Relaxed structures: amorphous Sb48As10Te27Se15

A learned potential made each cell by melting and quenching, and DFT then relaxed it at 0 K.

A cell of the glass, with its volume free (10 As, 48 Sb, 15 Se and 27 Te atoms), relaxed in r2SCAN+rVV10:
100
Lattice="14.7548 0 0 0 14.7548 0 0 0 14.7548" pbc="T T T"
As 9.508 12.544 0.117
Te 4.338 7.62 0.448
Se 9.248 8.068 0.757
Te 5.516 11.276 1.139
As 2.89 4.584 1.308
Sb 11.246 10.8 1.258
Sb 1.055 2.617 1.593
Te 12.165 4.681 1.578
Sb 5.031 2.975 1.727
Sb 1.518 12.381 1.762
Sb 12.579 14.422 1.821
Sb 9.56 2.44 1.912
Sb 7.385 6.609 1.934
Sb 7.242 0.519 2.215
Te 13.585 8.541 2.299
Sb 7.978 12.429 2.294
Sb 4.113 13.656 2.319
Sb 0.863 6.665 3.096
Sb 11.318 6.923 3.1
As 11.099 12.69 3.202
Te 3.089 1.683 3.433
Sb 4.09 7.402 3.426
Sb 14.174 4.177 3.525
Te 6.664 8.696 3.756
Te 2.56 9.871 3.875
Sb 0.277 13.979 3.868
Sb 8.596 5.064 4.116
Te 11.549 1.439 4.192
Te 5.816 4.374 4.159
Sb 13.193 11.926 4.775
Se 7.547 1.045 4.99
Te 5.726 12.143 5.029
Sb 0.302 8.646 5.183
Se 12.246 6.237 5.4
As 9.99 9.002 5.607
Se 1.923 13.235 5.824
Sb 9.93 14.506 5.822
Sb 5.346 0.056 6.099
Te 1.689 4.342 6.242
Sb 8.136 7.052 6.289
Sb 10.951 3.862 6.357
Sb 14.697 2.052 6.478
Sb 3.569 10.874 6.555
Te 8.816 11.094 6.768
Sb 4.23 7.033 7.024
Se 5.592 9.229 7.003
Sb 12.528 13.48 7.122
Te 11.978 8.933 7.332
Sb 14.435 5.74 7.707
Te 1.842 8.371 7.744
Te 9.447 1.686 7.948
Se 9.956 5.778 8.001
Se 6.373 13.451 8.044
As 13.021 3.435 8.055
Te 5.673 2.697 8.198
Sb 0.596 13.274 8.249
Se 1.312 1.047 8.45
Sb 11.081 11.35 8.559
Te 5.055 6.195 9.596
Te 3.318 12.026 9.606
Sb 11.708 0.999 9.672
Te 14.204 10.141 9.813
Sb 6.518 0.572 9.896
Te 8.63 8.746 9.925
Sb 6.109 10.207 10.041
Sb 8.688 4.718 10.096
Te 0.966 5.587 10.24
Sb 3.724 2.956 10.383
Se 11.989 6.428 10.676
Se 4.123 0.446 10.946
Te 9.966 13.886 10.942
Sb 14.497 3.182 11.024
Te 14.065 14.062 11.043
Sb 10.538 2.957 11.536
Sb 1.585 11.118 11.584
Sb 13.778 7.945 11.742
Sb 4.912 8.141 11.681
Sb 12.178 12.123 11.653
As 8.201 7.04 11.841
As 2.3 8.552 11.804
Sb 6.654 12.355 11.979
Se 5.238 3.978 12.326
Sb 7.438 2.495 12.451
As 12.645 4.118 12.735
Se 1.626 2.745 12.819
Sb 10.591 6.64 13.002
As 8.813 11.122 12.98
Se 11.807 8.924 13.272
Sb 2.638 5.098 13.463
As 4.497 12.126 13.586
Sb 7.441 9.064 13.857
Te 7.314 0.144 13.992
Se 13.124 2.16 14.151
Se 0.402 6.293 14.34
Sb 4.067 14.733 14.346
Te 1.23 14.264 14.429
Sb 10.851 0.828 14.522
Sb 1.766 8.575 14.458
Te 13.328 12.13 14.635
Te 8.12 4.125 14.699

A cell of the glass, with its volume free (10 As, 48 Sb, 15 Se and 27 Te atoms), relaxed in r2SCAN+rVV10:
100
Lattice="14.8588 0 0 0 14.8588 0 0 0 14.8588" pbc="T T T"
Te 4.192 6.618 0.03
Sb 10.157 6.386 0.13
Sb 14.756 11.705 0.512
Sb 7.696 0.578 0.577
Te 9.193 12.139 0.567
Sb 6.499 3.349 0.711
Sb 1.423 4.561 0.737
Te 12.858 0.162 1.177
Te 5.299 14.042 1.251
Sb 2.876 2.086 1.371
Sb 3.258 8.993 1.378
Te 8.156 8.626 1.586
Se 13.15 10.012 1.741
Sb 6.609 11.436 1.688
Sb 10.976 2.171 2.31
Se 14.216 3.917 2.265
Te 11.299 6.313 2.74
Te 1.915 11.623 2.747
As 4.294 3.92 2.831
Te 1.389 7.397 2.851
Sb 10.356 13.194 2.937
As 8.894 0.614 3.019
Te 8.26 4.338 3.239
Sb 0.651 1.887 3.262
Sb 6.776 7.009 3.557
Sb 10.318 8.925 3.657
Sb 14.786 9.769 3.781
Se 4.904 9.21 4.001
Sb 6.213 2.526 4.137
Se 12.226 2.138 4.676
Te 3.979 0.275 4.783
Sb 2.395 3.641 4.781
Te 13.307 12.568 5.032
Sb 6.562 13.26 5.011
Te 9.044 11.722 5.071
Sb 1.215 13.827 5.125
Te 13.728 6.079 5.404
As 8.446 8.044 5.404
As 4.944 5.787 5.806
Se 12.055 9.249 5.799
Sb 10.724 0.405 5.927
Sb 5.27 10.827 5.93
Sb 2.245 6.324 6.019
Sb 9.687 5.783 6.064
As 2.811 11.953 6.407
As 5.789 3.591 6.56
Sb 14.248 3.615 6.701
Sb 1.219 9.837 6.78
Sb 3.531 2.086 6.939
Se 8.961 2.112 6.854
Se 0.665 0.444 7.248
Sb 11.96 7.168 7.324
Sb 12.383 12.09 7.616
Sb 7.29 13.784 7.788
Sb 5.741 7.286 7.857
Sb 12.429 0.105 8.296
Se 2.818 8.628 8.325
Se 12.304 3.894 8.417
Te 1.621 4.716 8.405
Te 8.118 5.695 8.454
Se 14.781 11.349 8.555
As 9.027 9.81 8.66
As 4.91 14.625 8.703
Sb 6.751 11.224 9.029
Sb 3.382 12.436 8.982
Sb 9.367 2.445 9.41
Sb 1.072 14.1 9.641
Sb 14.852 6.707 9.699
Se 6.78 2.379 9.85
Te 10.127 14.599 10.007
Te 4.784 6.068 10.267
Sb 10.531 11.099 10.432
Sb 8.547 7.949 10.576
Te 12.381 8.819 10.571
Sb 13.742 4.198 10.67
Te 2.29 1.588 10.798
Sb 5.687 8.611 11.074
Sb 14.352 11.346 11.445
Sb 4.933 14.238 11.374
Te 7.223 12.521 11.518
Sb 2.089 9.846 11.677
Te 13.296 0.79 11.758
Se 11.797 5.365 11.943
Sb 1.881 6.942 11.866
As 6.641 1.358 12.011
Te 9.199 9.945 12.739
Te 1.48 12.971 12.73
Sb 0.829 1.223 13.223
Te 4.863 2.877 13.201
Se 0.457 3.886 13.29
Sb 11.872 8.801 13.386
Se 12.655 11.332 13.555
Sb 11.387 14.705 13.636
Te 9.926 2.291 13.722
Te 7.827 5.136 13.798
Sb 6.39 8.121 13.909
Te 14.731 7.498 13.955
Sb 11.987 4.161 14.251
As 1.356 9.613 14.279
Se 5.314 10.553 14.414

A cell of the glass, with its volume free (10 As, 48 Sb, 15 Se and 27 Te atoms), relaxed in r2SCAN+rVV10:
100
Lattice="14.8343 0 0 0 14.8343 0 0 0 14.8343" pbc="T T T"
Te 7.865 11.288 0
Sb 13.298 12.899 0.052
Sb 1.516 11.492 0.352
Sb 1.089 4.248 0.47
Te 0.298 8.817 0.531
Sb 11.9 5.864 0.682
Se 3.096 5.871 0.887
Se 14.002 0.34 1.035
Se 9.654 1.921 1.247
Sb 11.816 8.94 1.165
Sb 5.284 14.762 1.192
Te 3.769 10.078 1.419
Te 6.132 3.602 1.553
Sb 9.909 14.151 1.877
Se 12.024 11.808 1.974
Sb 9.038 8.507 2.182
Te 2.316 2.248 2.369
Te 14.083 5.242 2.372
Sb 5.414 12.146 2.49
Te 10.305 4.898 2.791
Sb 0.968 12.857 2.968
Sb 12.853 1.991 3.109
Sb 4.149 4.905 3.104
Te 5.827 7.356 3.147
Sb 0.477 8.146 3.223
Sb 7.893 2.662 3.515
Se 12.729 8.571 3.574
Sb 8.575 10.982 3.624
Te 7.706 14.567 3.649
Sb 3.561 13.989 3.766
As 11.631 14.562 3.943
As 0.519 1.313 4.03
Sb 9.828 7.094 4.538
Te 1.62 10.582 4.504
Sb 6.06 10.236 5.013
As 7.226 6.416 5.166
Te 5.633 2.576 5.31
Te 10.419 10.331 5.641
Sb 12.984 12.443 5.656
Se 1.023 2.885 5.823
Sb 10.145 0.823 5.882
Te 12.134 2.874 5.963
Te 14.163 6.816 6.222
As 0.263 14.092 6.296
As 3.648 13.114 6.357
Te 3.416 6.781 6.508
Te 6.185 12.605 6.662
Sb 7.316 8.463 6.922
Sb 3.667 0.882 7.214
Sb 1.101 9.054 7.369
Sb 14.308 1.6 7.491
Sb 7.248 2.666 7.631
As 13.637 10.514 7.728
Sb 12.209 8.193 7.846
Sb 11.443 13.809 7.754
Sb 9.377 11.776 7.862
Sb 1.353 5.516 8.049
Se 5.623 4.65 8.122
Sb 4.851 8.341 8.434
Se 5.834 0.75 8.739
Se 10.211 5.687 8.714
Te 2.591 11.305 8.916
Sb 0.553 13.28 8.854
Se 1.954 0.617 9.282
Se 13.575 4.469 9.616
As 10.571 10.162 9.64
As 1.243 7.618 9.671
Sb 8.978 7.681 9.815
Sb 5.835 12.483 9.945
Sb 6.201 6.318 10.025
Sb 12.836 11.622 10.027
Te 10.13 2.067 10.084
Te 2.941 3.876 10.256
Sb 13.531 7.348 10.399
Te 6.696 9.921 10.816
Te 8.168 13.639 10.81
Sb 11.193 4.491 10.988
Sb 12.561 0.594 11.323
Sb 4.11 0.753 11.625
Sb 0.434 3.703 11.571
Sb 6.634 3.713 11.905
Sb 2.013 11.054 11.896
Te 14.055 9.92 11.986
Sb 9.244 10.769 11.991
Te 0.321 14.044 12.186
Se 3.13 8.749 12.314
Sb 4.67 5.852 12.52
Te 10.042 7.987 12.464
As 4.608 13.022 12.608
Te 0.463 6.125 12.993
Te 11.128 13.563 12.966
Te 12.392 2.648 13.325
Sb 9.591 1.909 13.401
Se 8.666 4.396 13.387
Se 5.542 1.926 13.519
Sb 1.962 0.993 13.564
Sb 5.263 9.752 13.603
Sb 7.019 13.735 13.761
Se 6.297 7.398 13.974
As 3.253 13.762 14.686

A cell of the glass, with its volume free (10 As, 48 Sb, 15 Se and 27 Te atoms), relaxed in r2SCAN+rVV10:
100
Lattice="14.9076 0 0 0 14.9076 0 0 0 14.9076" pbc="T T T"
As 4.785 1.925 0.112
Sb 9.481 6.188 0.1
Te 0.497 3.224 0.335
As 8.717 2.08 0.501
Sb 10.246 14.745 0.492
Sb 5.591 7.753 0.581
Sb 12.812 9.76 0.623
Sb 1.484 11.622 0.601
Sb 6.852 5.169 0.731
Sb 0.813 6.077 0.699
Se 7.284 13.423 1.137
Te 4.1 11.009 1.45
Sb 11.057 4.487 1.884
Se 7.298 9.244 1.949
Sb 13.417 1.704 2.019
Te 12.877 6.599 2.392
As 0.185 14.534 2.361
Te 3.624 7.149 2.535
Te 10.745 10.546 2.477
Sb 5.004 13.519 2.581
Se 2.537 1.762 2.732
Te 14.824 10.447 2.778
Sb 9.467 7.973 2.926
Sb 13.1 12.89 3.147
Te 10.76 0.031 3.286
Sb 8.619 2.512 3.253
Te 7.432 5.195 3.477
Sb 4.31 3.337 3.838
Te 6.251 1.272 4.236
Sb 6.668 11.831 4.34
Sb 5.537 7.833 4.489
Sb 1.214 0.604 4.675
Te 13.94 3.214 5.014
As 3.118 13.572 4.956
Te 1.21 6.497 5.146
As 2.364 11.243 5.061
Sb 13.268 6.032 5.314
Te 9.388 8.131 5.718
Te 10.087 4.318 5.775
Sb 10.878 10.972 5.774
Sb 4.786 10.268 5.863
Sb 12.654 13.602 5.927
Te 13.277 9.4 6.038
Se 3.364 2.755 6.176
Se 4.69 6.245 6.336
Sb 10.432 1.607 6.428
Sb 1.11 4.16 6.765
Te 6.837 13.216 6.768
Sb 4.067 14.288 7.349
As 1.7 10.852 7.401
Sb 7.87 1.281 7.754
Sb 14.401 12.309 7.877
Sb 3.174 7.617 8.048
Sb 6.982 8.701 8.038
Sb 12.525 2.455 8.323
Se 10.569 11.082 8.416
Te 1.552 1.138 8.529
Te 13.805 6.129 8.496
Se 7.541 6.179 8.574
Sb 12.213 8.72 8.619
Sb 11.078 4.917 8.65
Se 3.251 12.19 8.691
Te 3.237 4.951 9.222
Te 9.337 14.237 9.182
Te 8.516 3.238 9.827
As 4.949 8.597 9.856
Sb 9.07 9.352 9.99
Sb 0.705 13.871 10.016
Sb 13.926 10.516 10.155
Se 12.94 14.291 10.381
Sb 5.927 6.22 10.611
Sb 7.336 11.575 10.616
Te 1.084 8.278 10.681
As 12.368 1.691 10.845
Sb 3.97 1.772 10.814
Se 5.088 14.325 10.786
Sb 9.734 1.182 11.311
Sb 1.515 5.537 11.399
Te 11.469 5.679 11.481
Sb 11.825 11.766 11.879
Te 7.796 7.622 12.327
Te 1.709 1.198 12.363
Se 2.341 11.801 12.379
Se 8.754 12.923 12.37
Sb 2.903 9.16 12.715
Sb 13.791 4.102 12.803
Se 5.365 2.866 12.864
Sb 6.408 10.063 12.92
Sb 9.648 4.078 13.026
Sb 4.593 12.989 12.988
Te 10.791 9.386 13.101
Te 3.127 5.928 13.732
Se 14.015 6.553 13.668
Sb 6.893 0.462 14.292
Te 13.215 12.381 14.319
As 11.806 3.344 14.409
Sb 8.703 11.175 14.358
As 12.515 0.988 14.501
Sb 3.007 14.891 14.54
Se 1.059 9.208 14.594

A cell of the glass, with its volume free (10 As, 48 Sb, 15 Se and 27 Te atoms), relaxed in r2SCAN+rVV10:
100
Lattice="14.8357 0 0 0 14.8357 0 0 0 14.8357" pbc="T T T"
Sb 10.797 5.783 0.716
Sb 3.067 9.769 0.835
As 4.902 6.118 0.987
Sb 3.041 4.205 1.06
Se 13.328 4.939 1.081
Se 7.944 3.434 1.153
Sb 0.846 7.926 1.339
Sb 5.127 0.525 1.372
As 14.432 12.667 1.533
Sb 0.329 2.156 1.593
Te 11.822 10.165 1.646
Sb 1.646 14.374 1.853
Sb 9.218 11.18 1.973
Te 5.473 9.372 2.345
Te 12.605 1.518 2.695
As 1.808 6.002 2.92
Te 6.984 13.819 2.881
Se 8.8 7.495 3.043
Sb 9.232 0.694 3.101
Sb 4.169 2.576 3.207
As 10.493 13.163 3.355
Se 2.521 11.613 3.482
Sb 14.188 5.067 3.618
Sb 6.469 4.178 3.723
Sb 13.262 13.775 3.79
Te 12.886 7.507 4.204
Sb 5.139 11.356 4.336
Sb 10.489 6.027 4.428
Te 1.009 0.301 4.628
Sb 3.272 7.649 4.701
Se 7.836 10.699 4.984
Sb 7.358 8.145 5.134
Te 14.574 11.19 5.628
Se 9.066 1.329 5.707
Te 5.03 0.381 5.756
Te 4.956 5.645 5.835
Sb 2.099 12.758 5.787
Sb 9.706 12.812 5.912
Sb 6.859 2.614 6.226
Se 1.82 3.298 6.436
Se 1.287 7.187 6.385
Te 11.038 10.375 6.366
Te 12.26 3.606 6.459
Te 4.373 9.861 6.746
Sb 9.551 7.262 6.879
Te 11.977 14.39 6.925
Se 8.338 4.965 7.448
Sb 3.062 1.186 7.735
Sb 6.346 13.105 7.676
Sb 13.487 6.346 7.83
Sb 12.922 11.885 7.853
Sb 1.28 9.367 7.965
Sb 2.821 5.018 8.176
Sb 14.421 2.699 8.31
Sb 10.328 3.551 8.579
Te 8.258 0.104 8.707
Se 13.704 8.785 8.925
Se 7.653 10.94 9.034
Se 4.343 2.963 9.123
As 0.337 4.981 9.496
Te 4.411 13.638 9.712
Te 11.339 5.967 9.798
Sb 6.637 7.383 9.788
Te 0.925 12.266 9.758
Sb 5.38 10.014 9.963
Te 2.506 8.095 10.321
Se 1.431 1.307 10.39
Se 12.568 2.298 10.428
Sb 14.048 14.574 10.532
Te 11.36 12.921 11.039
As 7.949 14.131 11.14
Te 5.098 5.587 11.259
Sb 8.687 11.499 11.599
As 5.734 0.127 11.706
Sb 8.763 6.87 11.711
Te 8.63 3.529 11.811
Sb 0.124 7.906 11.789
Sb 10.195 0.679 11.862
Sb 12.819 4.568 11.935
Sb 2.471 11.234 11.878
Sb 1.697 3.352 12.102
Te 10.617 9.052 12.237
Te 6.083 10.572 12.781
As 14.629 14.469 13.145
Te 0.336 10.253 13.431
Te 3.99 2.477 13.523
Te 2.634 13.576 13.51
Sb 14.354 2.228 13.667
Sb 10.744 3.513 13.699
Te 12.296 7.33 13.696
Sb 1.454 6.306 13.84
Sb 4.001 7.65 13.767
Sb 5.458 13.213 13.755
Sb 11.875 11.54 13.877
Sb 6.485 4.876 14.024
Se 7.877 7.12 14.14
As 9.357 12.395 14.32
Sb 7.237 1.456 14.42
Sb 9.847 0.138 14.736
As 12.916 13.859 14.823

A cell of the glass, with its volume free (10 As, 48 Sb, 15 Se and 27 Te atoms), relaxed in r2SCAN+rVV10:
100
Lattice="14.723 0 0 0 14.723 0 0 0 14.723" pbc="T T T"
Te 10.18 11.03 0.05
Te 13.224 8.261 0.37
Sb 0.841 3.648 0.515
Sb 10.079 13.824 0.555
Sb 5.027 1.227 0.706
Sb 5.502 10.939 0.937
Te 5.571 4.586 1.021
Sb 4.533 7.27 1.084
As 6.283 13.516 1.08
As 14.505 11.59 1.262
Sb 13.765 0.536 1.885
Se 11.333 4.276 1.914
Sb 1.056 9.33 1.954
Sb 9.089 5.728 2.147
Sb 12.03 10.219 2.104
Sb 7.743 1.732 2.441
As 8.252 13.821 2.544
Sb 7.862 10.462 2.599
As 0.873 13.334 2.587
Se 11.664 13.901 2.634
Te 3.132 1.413 2.801
Sb 12.918 6.315 2.757
Te 6.831 7.832 2.891
As 10.691 7.809 2.989
Se 1.502 5.239 3.377
Te 3.349 10.724 3.466
Sb 4.233 3.779 4.14
Se 14.207 8.895 4.065
Se 13.181 1.692 4.553
Sb 10.669 3.024 4.645
Sb 5.173 14.097 4.597
Sb 2.096 7.428 4.651
Te 14.607 12.639 4.912
Sb 6.424 2.021 4.971
Sb 6.412 11.169 5.109
Te 10.609 11.041 5.214
Te 8.104 4.592 5.516
Te 12.278 5.222 5.606
Sb 11.119 8.159 5.602
Sb 0.471 3.94 5.715
Te 4.783 6.593 5.741
Sb 1.31 0.206 5.839
Te 7.626 13.562 6.11
Sb 12.211 14.527 6.107
Sb 2.578 10.845 6.209
Se 3.052 3.084 6.437
As 8.592 7.633 6.375
As 8.503 10.15 6.573
Sb 3.575 13.515 6.935
Te 0.803 6.501 7.028
Te 10.229 1.628 7.164
Sb 4.984 9.617 7.441
Sb 14.292 0.253 8.126
Sb 3.493 5.585 8.062
Sb 5.925 1.515 8.168
Sb 7.966 3.743 8.247
Te 13.9 3.057 8.361
Te 12.742 11.66 8.419
Sb 10.65 5.069 8.704
As 8.952 7.175 8.795
Sb 11.032 8.869 8.935
Sb 5.812 11.953 8.945
Sb 10.073 13.14 8.891
Sb 0.929 9.474 9.113
Se 12.93 6.919 9.257
Sb 8.452 10.725 9.272
Te 3.459 8.187 9.637
Te 6.235 5.503 9.677
Te 1.807 12.051 9.873
Te 7.54 0.056 10.049
Te 2.461 0.863 10
Te 4.61 2.952 10.274
Se 1.316 5.049 10.683
Sb 13.625 12.869 10.834
Sb 0.431 2.604 11.04
Sb 11.222 1.667 11.063
As 8.628 2.337 11.088
Se 10.534 4.635 11.259
Se 10.859 13.57 11.358
Sb 4.44 11.174 11.543
Te 10.793 9.03 11.728
Sb 12.585 6.837 11.85
Sb 0.183 8.85 11.84
Sb 4.596 14.026 12.259
Sb 3.144 4.925 12.572
As 13.443 10.907 12.663
Te 6.99 10.603 13.101
Se 2.342 2.534 13.346
Sb 7.348 13.466 13.324
Sb 7.088 5.329 13.385
Se 5.294 7.552 13.394
Sb 2.473 9.559 13.466
Te 13.335 4.097 13.58
Sb 0.993 12.008 13.629
Te 8.136 2.358 13.672
Te 13.81 14.693 13.723
Sb 11.614 1.822 13.946
Se 9.168 6.531 14.39
Se 1.723 6.034 14.519
Se 3.297 13.926 14.495
